Relaxed point defects in TiHfBa2O6 (Fm-3m)

Each is one defect in a periodic cell, named by the atoms that it adds and removes. Nearby atoms may have rearranged, and its site needn't be the most stable one. Unless it was free, the lattice is the bulk crystal's, which may come from another functional.

One O vacancy (Ba12Hf6O35Ti6, net moment 2 μB), relaxed in r2SCAN+U:
59
Lattice="8.1674 -4.0837 4.0837 -4.0837 4.0837 8.1674 -16.3348 4.0837 20.4185" pbc="T T T"
O 0.084 0.001 1.991
O 4.067 -1.988 4.08
Hf 0.009 0 4.074
Ba -2.036 2.011 6.107
O 0.005 0.003 6.177
O 4.09 -2.096 8.17
O -1.987 -0.031 8.165
Ti -0.007 -0.016 8.174
O 1.998 0.023 8.19
O -4.073 2.018 8.168
Ba 2.049 -2.042 10.221
O -0.014 0.006 10.159
Ba -2.033 2.026 10.214
Ba -6.107 2.055 10.183
Ti -4.026 0.003 12.25
Ti 4.048 0 12.25
O -4.087 1.987 12.239
O -8.225 2.067 12.243
O -6.175 4.061 12.23
O -2.11 0.001 12.25
Hf 0.011 0.005 12.251
O 2.029 0 12.25
O -4.084 0.026 14.234
O -8.165 4.06 14.235
O -0.015 0.001 14.346
Ba -6.116 2.058 14.302
Ba -2.037 2.059 14.301
Hf -4.081 -0.003 16.33
O -1.983 0.035 16.336
Ti -0.014 0.007 16.329
O -8.18 1.969 16.331
O -4.073 2.122 16.336
Hf -8.166 4.087 16.338
O -10.276 4.067 16.352
O -12.307 4.082 18.349
O -4.082 0.025 18.432
Ba -10.201 2.023 18.365
Ba -6.125 2.033 18.368
O -8.17 4.061 18.436
O -6.076 -0.003 20.395
Ti -4.093 0.009 20.412
O -4.102 1.986 20.429
O -8.167 2.095 20.43
Hf -12.129 4.082 20.417
O -10.162 4.084 20.419
Ba -10.192 2.031 22.485
Ba -6.119 2.06 22.453
O -12.308 4.082 22.481
Ba -14.293 6.152 22.478
O -8.15 2.067 24.5
O -14.246 4.084 24.524
Ti -12.255 4.09 24.506
O -10.27 4.101 24.481
O -16.35 6.171 24.499
Ba -10.203 2.047 26.533
O -12.247 4.081 26.493
Hf -12.24 4.088 28.594
O -16.39 6.104 28.584
O -12.164 4.081 30.678
